Relaxed surfaces of TeO2 (Pbca)

Miller indices refer to the conventional cell with roughly a = 11.9 Å, b = 5.4 Å, c = 5.6 Å. A slab's termination, or an adsorbate's site, needn't be the most stable one. Unless it was free, the lattice is the bulk crystal's, which may come from another functional.

A (210) slab (48 O and 24 Te atoms), relaxed in r2SCAN+rVV10:
72
Lattice="5.6104 0 0 0 16.2085 0 0 0 25.662" pbc="T T F"
O 1.809 7.919 7.147
O 0.997 16.023 7.147
Te 0.709 6.108 7.842
Te 2.097 14.213 7.842
Te 0.808 1.489 7.884
Te 1.997 9.594 7.884
O 4.68 7.432 8.004
O 3.736 15.536 8.004
O 2.382 5.019 8.266
O 0.423 13.123 8.266
O 5.207 4.681 8.66
O 3.209 12.785 8.66
O 2.378 1.604 8.966
O 0.427 9.708 8.966
O 5.231 1.217 9.328
O 3.184 9.321 9.328
O 0.947 6.944 9.58
O 1.858 15.048 9.58
Te 3.517 0.064 9.716
Te 3.538 4.518 9.695
Te 4.898 8.168 9.716
Te 4.878 12.623 9.695
O 3.782 6.295 10.422
O 4.634 14.399 10.422
O 1.893 4.772 11.184
O 0.912 12.877 11.184
Te 2.09 6.516 11.87
Te 0.716 14.62 11.87
Te 0.699 2.686 11.954
O 4.669 4.045 12.038
Te 2.107 10.79 11.954
O 3.747 12.149 12.038
O 2.341 1.533 12.345
O 0.464 9.637 12.345
O 5.162 1.281 12.642
O 3.254 9.385 12.642
O 0.449 6.332 13.02
O 2.356 14.436 13.02
O 3.27 6.08 13.317
O 5.146 14.184 13.317
O 0.941 3.568 13.624
O 1.864 11.672 13.624
Te 4.912 4.926 13.708
Te 3.504 13.031 13.708
Te 3.521 1.097 13.792
Te 4.895 9.201 13.792
O 3.717 2.84 14.478
O 4.698 10.944 14.478
O 1.828 1.318 15.24
O 0.977 9.422 15.24
Te 2.093 7.548 15.946
Te 0.712 15.653 15.946
Te 2.072 3.094 15.967
Te 0.733 11.198 15.967
O 4.664 0.669 16.082
O 3.752 8.773 16.082
O 0.379 6.396 16.334
O 2.426 14.5 16.334
O 3.232 6.009 16.696
O 5.183 14.113 16.696
O 0.404 2.932 17.002
O 2.401 11.036 17.002
O 3.228 2.594 17.396
O 5.188 10.698 17.396
O 0.931 0.181 17.658
O 1.875 8.285 17.658
Te 4.902 1.504 17.82
Te 4.802 6.123 17.778
Te 3.514 9.609 17.82
Te 3.613 14.227 17.778
O 4.614 7.798 18.515
O 3.802 15.902 18.515

A (012) slab (80 O and 40 Te atoms), relaxed in r2SCAN+rVV10:
120
Lattice="12.1592 0 0 0 12.0974 0 0 0 27.8214" pbc="T T F"
O 9.636 7.624 6.807
O 6.905 2 6.972
Te 5.231 2.373 7.648
Te 1.041 8.768 7.795
O 11.503 9.566 7.857
O 4.469 0.702 7.953
O 11.469 4.431 8.258
O 0.506 7.081 8.309
Te 10.004 8.205 8.436
O 8.494 9.558 8.503
O 8.767 3.63 8.727
Te 1.058 4.85 8.865
Te 8.021 1.936 8.972
Te 4.992 10.978 8.977
O 6.76 11.695 9.079
O 1.697 3.044 9.215
O 6.136 2.588 9.335
O 1.872 9.41 9.373
O 6.715 6.597 9.518
O 9.616 6.026 9.815
O 9.667 11.706 9.83
O 5.996 9.449 9.86
Te 10.35 4.348 9.976
Te 1.177 1.288 10.1
O 11.528 1.809 10.08
Te 5.048 7.15 10.147
Te 7.859 10.245 10.157
O 4.233 5.427 10.402
O 0.264 5.155 10.534
O 4.217 11.655 10.538
O 11.771 8.975 10.94
O 8.178 2.012 10.954
O 8.441 8.341 11.033
O 0.184 11.753 11.097
Te 10.533 0.295 11.334
Te 4.697 3.69 11.425
Te 7.823 6.601 11.385
Te 1.367 9.535 11.415
O 6.488 4.316 11.555
O 1.813 1.951 11.765
O 5.909 7.279 11.842
O 2.054 7.774 11.76
O 6.456 11.395 12.157
O 9.891 4.605 12.283
O 5.734 2.101 12.445
O 10.059 10.719 12.416
Te 7.506 2.788 12.628
Te 4.672 11.866 12.622
Te 1.426 6.033 12.703
Te 10.745 8.955 12.732
O 11.833 6.752 12.885
O 4.031 10.099 12.936
O 4.054 4.394 13.039
O 0.344 9.552 13.275
O 11.718 1.663 13.361
O 8.169 6.929 13.434
O 0.286 4.435 13.623
O 8.047 1.098 13.667
Te 1.355 2.153 13.787
Te 10.677 5.165 13.864
Te 4.597 8.394 13.957
Te 7.434 11.406 14.034
O 1.968 0.364 14.155
O 6.365 9.124 14.198
O 2.089 6.63 14.387
O 6.424 4.007 14.546
O 5.639 11.896 14.46
O 10.134 9.165 14.782
O 10.11 3.459 14.886
O 5.754 6.807 14.936
Te 4.666 4.604 15.09
Te 7.505 7.526 15.118
Te 10.751 1.692 15.199
Te 1.426 10.771 15.194
O 3.979 2.84 15.405
O 11.813 11.458 15.376
O 3.811 8.954 15.538
O 0.376 2.164 15.665
O 11.989 6.28 15.979
O 8.133 5.785 16.061
O 7.892 11.608 16.056
O 0.408 9.243 16.266
Te 7.447 4.023 16.406
Te 1.743 6.958 16.436
Te 10.777 9.869 16.396
Te 4.453 1.166 16.487
O 6.263 1.806 16.724
O 2.361 5.218 16.789
O 5.692 4.584 16.881
O 2.098 11.547 16.867
O 10.297 1.903 17.284
O 6.343 8.404 17.288
O 10.312 8.132 17.419
Te 7.257 0.173 17.721
Te 1.78 3.314 17.665
Te 11.128 6.408 17.674
O 5.448 11.75 17.742
Te 4.27 9.211 17.845
O 3.587 1.853 17.991
O 12.075 4.11 17.962
O 3.536 7.533 18.006
O 0.636 6.962 18.303
O 7.951 4.149 18.449
O 0.056 10.971 18.486
O 7.776 10.515 18.607
O 0.68 1.864 18.742
Te 11.071 2.581 18.845
Te 1.941 11.622 18.849
Te 7.138 8.709 18.957
O 2.688 9.929 19.094
O 2.415 4.001 19.318
Te 3.924 5.354 19.385
O 6.586 6.477 19.513
O 5.389 9.128 19.563
O 10.549 0.76 19.868
O 5.424 3.993 19.965
Te 7.121 4.79 20.026
Te 11.311 11.186 20.173
O 0.826 11.558 20.849
O 3.557 5.935 21.015

A (101) slab (48 O and 24 Te atoms), relaxed in r2SCAN+rVV10:
72
Lattice="5.3589 0 0 0 13.3912 0 0 0 29.5699" pbc="T T F"
Te 2.522 10.082 7.375
O 2.028 1.754 7.598
O 2.955 8.213 7.565
O 1.704 12.21 7.679
O 4.159 10.774 7.982
Te 2.73 0.161 8.473
Te 2.703 3.437 8.519
O 0.875 6.778 8.943
O 1.67 9.698 9.081
O 4.045 2.363 9.182
Te 2.321 7.745 9.464
O 3.62 5.055 9.661
Te 5.165 11.088 9.814
O 1.547 0.475 9.932
O 1.301 3.292 9.878
O 4.529 9.389 10.341
O 3.651 12.083 10.526
Te 5.096 5.22 10.821
Te 0.322 1.882 10.857
O 1.464 8.097 11.435
O 4.772 3.529 11.695
O 0.686 10.854 11.707
O 4.232 6.325 12.172
Te 0.067 9.105 12.223
O 1.582 1.882 12.3
Te 2.703 12.367 12.331
O 2.027 4.623 12.543
O 3.358 10.656 12.856
O 4.173 0.019 13.005
Te 2.653 3.087 13.503
Te 2.82 6.253 13.545
O 1.13 9.32 14.018
O 1.89 12.093 14.289
O 3.588 4.796 14.508
Te 5.22 0.206 14.789
O 1.282 3.064 14.817
O 3.961 7.513 14.753
Te 2.54 10.371 14.781
O 0.909 5.782 15.061
O 4.569 11.876 15.28
O 3.81 1.258 15.552
Te 0.141 4.325 16.025
Te 5.332 7.49 16.067
O 1.494 10.558 16.565
O 0.679 13.313 16.714
O 4.706 5.955 17.026
Te 0.024 11.602 17.238
Te 2.746 1.473 17.347
O 4.261 8.696 17.27
O 1.552 4.253 17.398
O 2.092 7.049 17.875
O 3.365 13.115 17.863
O 4.144 2.48 18.135
Te 2.416 5.357 18.749
Te 3.001 8.695 18.713
O 0.972 11.886 19.044
O 1.849 1.189 19.229
O 4.227 10.102 19.637
O 3.98 7.285 19.692
Te 2.485 12.881 19.756
O 0.941 5.522 19.908
Te 5 2.832 20.105
O 1.365 8.215 20.388
O 4.349 0.88 20.489
O 3.554 3.799 20.627
Te 0.024 7.141 21.051
Te 0.05 10.416 21.097
O 1.479 13.195 21.588
O 4.383 11.759 21.89
O 0.276 2.365 22.005
O 4.707 8.824 21.972
Te 5.201 0.495 22.195

A (321) slab (80 O and 40 Te atoms), relaxed in r2SCAN+rVV10:
120
Lattice="12.4348 0 0 -2.7532 14.1584 0 0 0 25.278" pbc="T T F"
O 9.144 8.038 6.932
O 3.308 0.997 7.228
Te 1.413 0.181 7.418
O 6.62 5.982 7.476
O 3.758 5.952 7.901
O 9.318 13.321 7.887
Te 5.278 7.555 8.082
O 9.251 10.608 8.132
O 9.029 0.022 8.195
Te 4.831 1.082 8.342
Te 2.908 4.388 8.388
O 6.794 8.795 8.477
O 2.283 13.305 8.513
O 1.005 1.612 8.584
Te 8.782 8.632 8.562
Te 6.302 12.379 8.556
O -0.683 13.023 8.595
O 4.396 3.273 8.699
Te 6.892 5.149 9.119
O 4.121 8.694 9.201
Te 9.666 12.096 9.279
O 10.821 2.173 9.498
Te 8.867 1.738 9.616
O 8.418 6.101 9.59
O 1.345 6.917 9.672
O 5.667 6.499 9.765
O 10.918 7.219 9.793
O 7.739 12.192 9.796
O 3.874 0.761 10.014
O 5.035 12.284 9.968
Te 0.191 8.57 10.086
O 6.919 0.894 10.157
Te 1.213 12.927 10.181
O 2.561 4.624 10.251
Te 0.062 1.932 10.398
Te 10.423 5.524 10.393
O 1.82 9.638 10.56
O 0.013 0.059 10.65
O 9.271 0.392 10.899
O 8.611 3.093 11.039
Te 3.695 9.297 10.982
O -0.979 10.029 11.032
O -0.17 4.994 11.061
Te 1.464 6.013 11.34
O 2.776 12.955 11.302
Te 4.643 13.679 11.369
O 8.556 8.295 11.546
O 3.299 7.556 11.636
O 5.959 3.549 11.836
O 0.295 7.682 11.803
O 5.635 8.478 11.811
O 0.085 13.266 11.91
Te 4.015 2.834 11.976
O 9.83 5.902 12.148
Te 7.428 9.952 12.077
O 2.029 1.845 12.226
O 11.467 1.741 12.263
O 9.094 10.98 12.288
Te 5.166 6.764 12.484
Te 8.54 13.998 12.524
Te 7.626 3.344 12.754
Te -1.434 10.577 12.794
O 7.452 1.442 13.015
O 7.072 6.362 12.99
O 4.456 1.339 13.052
O 6.336 11.439 13.13
Te 8.738 7.39 13.201
Te 2.469 0.349 13.302
O 3.647 4.076 13.368
O -2.228 13.792 13.442
O 10.531 8.864 13.467
O 3.437 9.66 13.475
O 0.432 9.786 13.642
O 7.61 9.047 13.732
Te 11.523 3.663 13.909
Te 2.267 11.329 13.938
O 0.955 4.387 13.976
O 10.308 0.091 14.239
O 4.71 7.312 14.246
O 3.901 12.347 14.217
Te 0.037 8.045 14.296
O 9.649 2.791 14.379
O 6.472 3.124 14.628
O 1.912 7.704 14.718
Te 6.422 1.251 14.88
Te 5.743 11.818 14.885
O 1.17 12.718 15.027
O -0.435 2.289 15.122
Te 2.518 4.415 15.097
Te 3.54 8.772 15.192
O 2.61 2.423 15.264
O 11.132 5.058 15.31
O 8.427 5.15 15.482
O 5.248 10.123 15.485
O -1.936 10.842 15.513
O 2.386 10.425 15.606
Te 10.052 1.445 15.662
O 7.748 11.241 15.688
O 8.098 1.01 15.78
Te 6.5 5.246 15.999
O -0.39 8.648 16.077
Te 9.274 12.193 16.159
O -0.665 14.068 16.579
O 5.479 1.571 16.694
O 4.414 4.319 16.683
Te 9.865 4.962 16.722
Te 7.384 8.71 16.717
O 1.449 4.037 16.765
O 9.372 8.547 16.801
Te 1.654 2.102 16.936
Te 0.823 12.954 16.89
O 9.89 3.161 17.083
O 6.915 6.734 17.146
Te -1.547 9.787 17.196
O 6.848 4.021 17.391
O -0.026 11.39 17.377
O 9.546 11.359 17.802
Te 5.072 3.002 17.86
O 3.177 2.187 18.05
O 7.022 9.304 18.346

A (310) slab (64 O and 32 Te atoms), relaxed in r2SCAN+rVV10:
96
Lattice="5.6104 0 0 0 20.157 0 0 0 28.4619" pbc="T T F"
O 1.822 6.316 7.179
Te 0.731 4.398 7.454
O 2.438 3.319 7.621
O 4.693 5.649 7.913
O 5.244 2.837 7.976
Te 2.012 7.795 8.254
O 0.974 14.028 8.651
Te 3.556 2.431 8.873
Te 2.068 12.113 9.015
O 0.397 10.959 9.242
O 0.972 4.841 9.342
O 0.455 7.649 9.363
O 3.713 13.379 9.409
O 3.218 7.233 9.593
O 3.182 10.567 9.558
Te 4.925 5.994 9.738
Te 0.79 15.539 9.681
O 3.814 3.949 10.044
O 1.912 2.301 10.348
Te 4.851 10.207 10.558
Te 0.707 20.139 10.652
O 2.355 15.451 10.773
O 2.358 18.961 10.758
O 1.831 12.626 10.873
O 4.694 1.331 11.023
O 5.204 15.016 11.044
O 5.185 18.632 11.012
Te 3.495 13.795 11.225
Te 2.114 3.822 11.436
O 4.605 11.821 11.6
O 0.889 10.17 12.053
Te 3.505 18.172 12.072
Te 2.104 7.935 12.445
O 0.986 0.522 12.45
O 0.458 3.358 12.509
O 0.45 6.754 12.602
O 3.274 3.022 12.748
Te 4.927 1.843 12.841
O 3.741 9.27 12.784
O 3.251 6.442 12.852
Te 0.693 11.745 13.06
O 3.765 19.725 13.14
O 1.865 18.108 13.483
Te 4.916 5.988 13.937
Te 0.677 15.843 13.885
O 2.31 14.615 14.065
O 1.846 8.508 14.249
O 2.324 11.326 14.18
O 4.651 17.164 14.213
O 5.129 14.346 14.282
O 5.115 11.057 14.397
Te 2.111 19.684 14.525
Te 3.482 9.829 14.577
O 4.67 7.564 14.979
O 0.96 5.947 15.322
Te 3.498 13.927 15.402
Te 2.122 3.672 15.621
O 0.446 19.229 15.61
O 0.469 2.492 15.714
O 0.935 16.402 15.678
O 3.255 18.917 15.86
O 3.263 2.156 15.953
O 3.791 4.993 16.012
Te 4.909 17.737 16.017
Te 0.7 7.499 16.39
O 3.694 15.502 16.409
O 1.8 13.851 16.862
Te 4.919 1.692 17.026
Te 0.69 11.877 17.237
O 1.889 4.184 17.439
O 2.399 10.655 17.418
O 2.38 7.039 17.45
O 4.636 13.046 17.589
O 5.164 6.711 17.704
O 5.161 10.221 17.689
Te 3.512 5.533 17.809
Te 2.046 15.465 17.904
O 4.717 3.214 18.113
O 1.008 1.566 18.418
Te 2.119 19.678 18.724
Te 3.596 10.133 18.781
O 0.377 15.104 18.904
O 0.413 18.438 18.869
O 3.778 0.674 19.12
O 0.908 12.292 19.053
O 3.261 18.023 19.099
O 3.202 14.713 19.22
Te 4.873 13.559 19.447
Te 0.751 3.084 19.589
O 3.779 11.644 19.811
Te 4.818 17.876 20.207
O 2.439 2.678 20.485
O 1.888 20.023 20.549
O 5.244 2.195 20.841
Te 3.536 1.116 21.008
O 4.627 19.356 21.283

A (111) slab (48 O and 24 Te atoms), relaxed in r2SCAN+rVV10:
72
Lattice="7.7585 0 0 3.7014 12.7618 0 0 0 25.5849" pbc="T T F"
O 6.934 8.563 6.965
O 9.85 10.044 7.839
O 1.646 1.643 7.876
O 7.96 4.106 7.982
Te 7.673 2.273 8.282
Te 3.588 2.226 8.377
O 4.888 5.975 8.359
Te 6.782 8.287 8.709
O 4.725 9.591 8.942
O 5.359 3.158 8.974
Te 2.725 8.407 9.001
O 2.89 3.802 9.108
O 8.696 7.719 9.169
Te 5.515 11.262 9.25
Te 9.535 11.325 9.169
O 11.223 12.185 9.184
O 7.228 10.19 9.295
Te 4.848 4.894 9.793
O 3.546 1.048 9.856
Te 8.559 4.717 9.896
O 8.122 2.75 10.104
O 10.052 9.875 10.348
O 6.782 5.196 10.389
O 3.236 7.345 10.688
O 5.39 11.372 11.141
O 5.765 0.478 11.524
O 6.073 8.7 11.558
O 4.256 2.919 11.747
Te 3.962 1.046 11.936
O 1.333 4.582 11.875
Te 7.666 0.95 12.098
O 8.94 8.349 12.547
Te 3.011 7.191 12.573
O 1.747 1.907 12.787
O 7.078 2.618 12.798
O 4.89 6.476 12.831
Te 6.698 7.159 12.796
Te 5.829 10.128 12.789
O 7.637 10.81 12.754
O 3.587 8.938 13.038
Te 9.516 10.096 13.012
Te 1.159 3.575 13.487
Te 4.863 3.479 13.649
O 11.194 12.705 13.71
O 4.57 1.606 13.838
O 6.453 8.586 14.027
O 3.06 4.047 14.061
O 7.137 5.915 14.444
O 9.29 9.942 14.897
O 2.475 7.411 15.237
O 5.745 12.091 15.196
O 0.704 1.775 15.481
O 5.279 3.477 15.729
Te 3.968 12.569 15.689
Te 7.679 12.393 15.792
Te 7.012 6.025 16.335
O 5.299 7.097 16.29
O 9.062 5.101 16.401
Te 2.992 5.962 16.416
O 3.831 9.568 16.416
O 5.936 0.722 16.477
O 3.466 1.366 16.611
O 7.802 7.695 16.643
Te 9.802 8.88 16.584
Te 5.745 9 16.875
Te 5.238 2.299 17.208
O 7.639 11.311 17.226
Te 1.152 2.252 17.303
O 0.866 0.419 17.603
O 7.179 2.882 17.709
O 2.677 7.243 17.746
O 5.593 8.724 18.62

A (311) slab (64 O and 32 Te atoms), relaxed in r2SCAN+rVV10:
96
Lattice="7.7585 0 0 3.3458 16.8226 0 0 0 27.5186" pbc="T T F"
O 6.992 4.371 7.036
O 8.922 12.335 7.799
Te 2.986 12.465 8.344
O 2.16 5.454 8.413
Te 7.087 12.883 8.521
Te 6.896 3.474 8.57
O 1.003 2.793 8.751
Te 2.79 3.454 8.844
O 7.633 14.577 9.067
O 3.053 10.812 9.242
O 4.796 4.567 9.255
O 5.222 13.157 9.368
O 7.299 4.98 9.823
O 10.427 13.627 9.777
O 3.352 1.875 9.926
Te 1.85 6.078 10.142
O 4.545 15.887 10.101
Te 5.541 5.99 10.216
O 7.725 12.329 10.269
O 5.423 9.663 10.392
O 3.563 6.799 10.522
O 2.353 4.281 10.643
Te 4.523 14.259 10.863
Te 3.615 9.874 10.999
Te 7.303 9.75 11.121
Te 8.234 14.099 11.079
O 6.109 2.702 11.266
O 4.914 0.123 11.519
Te 3.015 0.879 11.519
Te 6.727 0.776 11.729
O 6.469 14.405 11.671
O 3.859 11.591 11.768
O 1.175 1.964 11.991
O 5.45 5.328 11.986
O 7.181 8.068 11.98
O 9.111 10.228 12.196
O 6.702 10.855 12.542
O 3.578 2.278 12.702
O 8.676 12.992 12.731
O 10.536 15.809 12.713
Te 5.847 3.497 12.963
O 4.198 9.431 12.991
Te 1.795 3.369 13.109
O 1.744 6.891 13.155
O 7.646 4.113 13.258
O 6.469 1.554 13.465
Te 8.512 11.309 13.647
Te 4.468 11.189 13.72
Te 7.703 7.143 13.799
Te 3.659 7.023 13.871
O 5.703 16.778 14.054
O 4.525 14.219 14.26
O 2.669 11.441 14.363
Te 10.376 14.963 14.41
O 7.973 8.901 14.528
Te 6.324 14.834 14.555
O 1.635 2.523 14.806
O 3.496 5.34 14.788
O 8.593 16.054 14.817
O 5.469 7.477 14.977
O 3.061 8.104 15.323
O 4.991 10.264 15.539
O 6.722 13.004 15.532
O 10.996 16.368 15.528
Te 2.099 0.734 15.789
O 5.702 3.926 15.848
O 8.313 6.74 15.75
Te 5.81 0.63 16
O 3.912 1.386 15.999
O 6.062 15.63 16.253
Te 3.938 4.233 16.44
Te 4.868 8.582 16.398
Te 8.556 8.458 16.519
Te 7.648 4.073 16.656
O 9.818 14.051 16.876
O 8.608 11.533 16.996
O 6.748 8.668 17.127
O 4.446 6.003 17.25
Te 6.63 12.341 17.303
O 7.626 2.444 17.418
Te 2.563 12.254 17.377
O 8.819 16.457 17.593
O 1.744 4.705 17.742
O 4.872 13.352 17.696
O 6.949 5.175 18.15
O 9.118 7.52 18.276
O 7.375 13.764 18.264
O 4.538 3.755 18.452
Te 9.381 14.877 18.675
O 3.41 15.538 18.768
Te 5.275 14.858 18.949
Te 5.085 5.449 18.998
O 10.011 12.878 19.106
Te 1.426 5.867 19.174
O 3.249 5.997 19.72
O 5.179 13.961 20.483

A (110) slab (48 O and 24 Te atoms), relaxed in r2SCAN+rVV10:
72
Lattice="5.6104 0 0 0 13.2877 0 0 0 30.3403" pbc="T T F"
O 1.784 9.656 7.261
Te 1.983 11.476 7.438
O 4.661 9.523 8.275
O 0.387 11.97 8.338
Te 0.688 8.237 8.563
O 3.131 11.691 8.914
O 2.374 7.372 9.339
Te 4.888 10.818 9.624
O 1.007 2.38 9.672
O 5.198 7.186 9.843
Te 0.806 4.195 9.91
O 0.942 9.621 9.897
O 3.746 2.165 10.628
Te 2.118 0.848 10.845
O 2.379 4.606 10.908
Te 3.524 7.408 10.858
O 3.77 9.33 10.916
O 5.247 4.32 11.391
O 0.458 13.183 11.622
O 3.266 13.005 12.023
Te 3.531 3.345 12.077
O 1.882 8.188 12.171
Te 2.09 10.064 12.214
O 1.881 2.125 12.288
Te 4.894 13.175 13.122
O 4.676 7.804 13.178
O 4.648 1.8 13.256
O 0.459 10.277 13.37
Te 0.718 6.509 13.512
O 3.274 10.14 13.715
O 2.375 5.562 14.237
O 0.925 0.592 14.473
Te 4.92 9.17 14.48
Te 0.743 2.466 14.59
O 5.191 5.387 14.63
O 0.942 7.866 14.832
O 3.747 0.179 15.508
O 2.385 2.658 15.711
Te 3.549 5.579 15.751
O 3.73 7.453 15.868
Te 2.114 12.162 15.86
O 5.18 2.483 16.104
O 0.469 11.193 16.626
Te 3.523 1.536 16.828
O 3.265 11.056 16.971
O 1.843 6.245 17.084
O 1.871 0.241 17.162
Te 2.089 8.158 17.218
O 4.686 5.92 18.052
Te 4.895 11.269 18.126
O 4.687 13.145 18.169
Te 0.726 4.7 18.264
O 0.461 8.327 18.317
O 3.263 8.15 18.719
O 2.442 3.724 18.949
O 5.184 3.439 19.432
O 0.965 12.003 19.424
Te 0.719 0.637 19.482
Te 4.924 7.197 19.495
O 0.941 5.88 19.713
Te 3.611 3.85 20.43
O 3.747 11.711 20.444
O 2.393 0.859 20.497
O 3.813 5.665 20.669
Te 2.083 10.515 20.716
O 5.179 0.673 21.002
O 0.326 9.642 21.426
Te 3.494 13.096 21.777
O 3.193 9.363 22.003
O 1.856 11.81 22.066
Te 4.788 9.856 22.903
O 4.589 11.677 23.079

A (011) slab (48 O and 24 Te atoms), relaxed in r2SCAN+rVV10:
72
Lattice="7.7585 0 0 0 12.1592 0 0 0 26.7926" pbc="T T F"
O 6.776 10.074 6.934
O 2.038 11.594 7.277
Te 1.431 0.983 8.133
O 3.318 1.911 8.067
Te 5.125 1.339 8.245
O 7.386 0.187 8.552
O 4.766 11.699 8.564
Te 6.721 10.408 8.671
Te 2.68 10.47 8.954
O 4.927 8.286 9.056
O 0.299 6.552 9.225
O 0.936 9.747 9.211
O 2.126 0.084 9.716
O 1.594 4.065 9.851
O 5.307 2.007 10.013
Te 7.519 4.946 10.025
Te 3.445 4.567 10.088
O 5.636 5.775 10.397
O 3.094 6.397 10.36
Te 4.923 7.589 10.723
Te 0.873 7.635 10.945
O 3.127 10.077 10.933
O 6.873 8.269 11.175
O 6.106 11.801 11.253
O 7.592 2.045 11.69
O 0.382 5.799 11.652
O 3.526 3.991 11.88
Te 5.795 1.386 11.955
Te 1.73 1.421 12.058
O 1.145 11.796 12.363
O 3.573 0.319 12.462
Te 2.994 10.689 12.734
O 1.286 8.093 12.931
Te 6.696 10.733 12.917
O 4.268 6.382 13.145
O 4.881 10.104 13.161
O 6.408 0.302 13.647
O 5.795 4.024 13.631
O 1.631 2.014 13.862
Te 3.981 4.653 13.876
Te 7.682 4.609 14.058
O 7.103 6.398 14.331
O 1.773 5.717 14.43
Te 1.188 7.501 14.734
Te 4.881 7.466 14.838
O 7.15 10.07 14.913
O 3.084 8.125 15.103
O 2.535 11.878 15.14
O 4.57 5.721 15.54
O 3.803 2.189 15.618
Te 2.044 1.555 15.848
O 7.549 3.998 15.859
Te 5.753 1.509 16.07
O 7.582 0.317 16.432
O 5.04 11.854 16.396
Te 7.231 10.647 16.705
O 5.369 8.086 16.78
Te 3.157 11.026 16.768
O 1.324 10.145 16.941
O 0.791 6.164 17.077
O 2.619 0.472 17.567
O 1.982 3.667 17.582
O 5.749 2.207 17.737
Te 0.238 4.39 17.839
Te 3.955 4.328 18.121
O 5.91 5.62 18.228
O 3.29 6.267 18.241
Te 5.551 7.419 18.547
Te 1.486 7.062 18.66
O 7.358 7.991 18.725
O 0.879 5.515 19.516
O 3.9 3.995 19.858

A (010) slab (32 O and 16 Te atoms), relaxed in r2SCAN+rVV10:
48
Lattice="5.6104 0 0 0 12.1592 0 0 0 24.7577" pbc="T T F"
Te 1.951 5.142 7.464
Te 0.854 11.221 7.464
O 1.049 0.824 7.959
O 1.757 6.904 7.959
O 0.363 4.367 8.142
O 2.442 10.447 8.142
O 3.122 4.429 8.753
O 5.294 10.509 8.753
O 3.767 0.597 9.006
O 4.648 6.677 9.006
Te 2.106 1.636 9.739
Te 0.699 7.715 9.739
Te 4.861 4.965 9.779
Te 3.554 11.045 9.779
O 0.931 5.949 10.475
O 1.874 12.029 10.475
O 0.439 2.153 10.882
O 2.366 8.233 10.882
O 3.247 2.17 11.307
O 5.168 8.25 11.307
O 3.775 5.817 11.532
O 4.641 11.896 11.532
Te 4.851 1.515 12.209
Te 3.565 7.595 12.209
Te 2.046 4.564 12.549
Te 0.76 10.644 12.549
O 0.969 0.263 13.226
O 1.836 6.342 13.226
O 0.442 3.91 13.451
O 2.363 9.989 13.451
O 3.244 3.927 13.875
O 5.172 10.006 13.875
O 3.736 0.13 14.283
O 4.68 6.21 14.283
Te 2.056 1.114 14.978
Te 4.912 4.444 15.019
Te 0.749 7.194 14.978
Te 3.504 10.524 15.019
O 0.962 5.482 15.752
O 1.843 11.562 15.752
O 0.317 1.65 16.005
O 2.489 7.73 16.005
O 3.168 1.713 16.616
O 5.247 7.792 16.616
O 3.854 5.255 16.799
O 4.562 11.335 16.799
Te 4.756 0.938 17.293
Te 3.66 7.017 17.293

A (121) slab (80 O and 40 Te atoms), relaxed in r2SCAN+rVV10:
120
Lattice="12.4348 0 0 -5.0627 12.3973 0 0 0 26.0542" pbc="T T F"
O 3.966 1.758 6.913
O 0.787 5.103 7.276
Te 0.807 0.17 7.462
O 7.202 3.821 7.574
O 1.113 1.969 7.726
O -2.547 11.84 7.743
O -0.064 7.788 7.84
Te 8.894 6.341 7.932
Te 1.641 8.828 7.902
O 3.621 9.716 8.083
Te 4.317 0.456 8.188
Te 2.832 3.165 8.166
O 9.09 8.14 8.235
O -1.848 5.641 8.418
O 5.228 7.367 8.422
Te 0.151 6.04 8.666
O 4.57 3.914 8.784
O 2.292 7.309 8.797
O 6.015 1.432 8.87
Te 5.193 9.173 8.951
Te 6.452 3.385 9.145
O 7.459 11.988 9.116
O 3.273 1.562 9.364
O 1.145 9.935 9.371
Te 8.007 0.255 9.632
O 11.298 1.938 9.57
O 8.066 5.838 9.599
O 8.439 2.055 9.773
O 1.938 3.852 9.834
Te 4.083 6.518 10.004
O 4.758 11.968 10.091
Te -3.415 9.497 10.159
O -1.499 10.164 10.326
O 7.108 8.442 10.383
O 4.234 8.466 10.489
Te 11.478 0.449 10.717
Te 10.251 3.303 10.698
O 0.064 7.826 10.851
O 5.703 6.161 11.039
O -2.954 7.864 11.037
Te 0.153 9.678 11.161
O -0.501 4.062 11.333
Te 7.6 6.826 11.254
O 2.258 12.346 11.362
O 0.94 1.725 11.517
Te 1.422 3.568 11.66
O 2.95 6.341 11.7
O 10.357 1.775 11.88
O 6.272 2.466 11.887
O -3.87 10.391 11.855
Te 2.799 0.663 11.97
O 3.267 2.507 12.079
O 9.259 4.287 12.281
O 4.711 0.122 12.356
Te -1.047 7.013 12.48
O 2.063 8.861 12.701
Te 3.929 9.954 12.673
O 5.864 10.564 12.715
O -0.952 8.898 12.874
Te 6.347 0.917 12.987
Te 5.2 3.798 13.067
O 7.436 8.215 13.18
O 0.621 6.549 13.339
Te 2.555 7.159 13.382
O 4.421 8.252 13.354
Te 7.532 10.1 13.574
O 6.836 4.593 13.698
O 2.288 0.429 13.773
O 8.28 2.209 13.975
Te 8.748 4.052 14.085
O 5.275 2.249 14.167
O 1.19 2.94 14.174
O -2.08 6.722 14.199
Te 10.125 1.147 14.395
O 3.534 10.772 14.355
O 10.607 2.991 14.537
O 12.049 0.653 14.722
O 4.226 4.767 14.692
Te -1.116 10.287 14.8
Te 6.332 7.435 14.893
O -2.996 9.249 15.017
O 0.781 10.951 15.015
O 6.42 9.286 15.203
Te 0.069 4.267 15.338
Te 1.296 1.412 15.356
O 2.25 8.646 15.565
O 7.984 6.948 15.729
O -0.623 8.671 15.671
Te -2.535 7.616 15.895
O 1.726 5.145 15.963
Te 2.402 10.595 16.05
O 9.609 0.864 16.221
O 3.108 2.661 16.281
Te 3.54 4.46 16.422
O 0.25 2.778 16.484
O -1.581 11.275 16.455
O 8.274 3.153 16.69
O 5.339 7.178 16.683
Te 5.095 1.33 16.909
O -0.975 5.125 16.938
Te 1.292 7.94 17.104
O 5.532 3.283 17.184
O 6.977 0.802 17.27
O 4.193 9.804 17.257
Te 6.334 11.073 17.388
O 1.256 9.746 17.633
O -4.103 11.471 17.636
O -2.605 8.972 17.819
Te 8.716 1.551 17.888
Te 7.23 4.26 17.867
O 2.864 7.397 17.971
Te -2.409 10.772 18.122
Te 4.843 8.285 18.152
O 6.549 9.325 18.214
O 10.434 2.747 18.328
O 9.031 5.273 18.311
O 4.345 0.895 18.48
Te -1.695 4.545 18.592
O 5.697 12.01 18.778
O 7.581 2.957 19.141
